Relaxed structures from a DFT study of a free-standing (110) film of 3 cation layers cut from zinc blende (F-43m) GaN; indexed on a 4.5 × 4.5 × 4.5 Å cell, bare

They can include metastable forms, forms that only their symmetry keeps from distorting, and reference structures, such as a clean host or a free molecule. Many lattices were held, and may come from another functional. Learned potentials proposed many of the starting structures, and made any amorphous part.

A film (3 Ga and 3 N atoms), relaxed in r2SCAN+rVV10:
6
Lattice="3.1827 0 0 0 4.501 0 0 0 17.3" pbc="T T F"
N 1.589 3.351 7.018
Ga 3.181 4.264 7.216
N 3.18 1.121 8.649
Ga 1.589 2.219 8.65
Ga 3.18 4.264 10.082
N 1.588 3.351 10.282
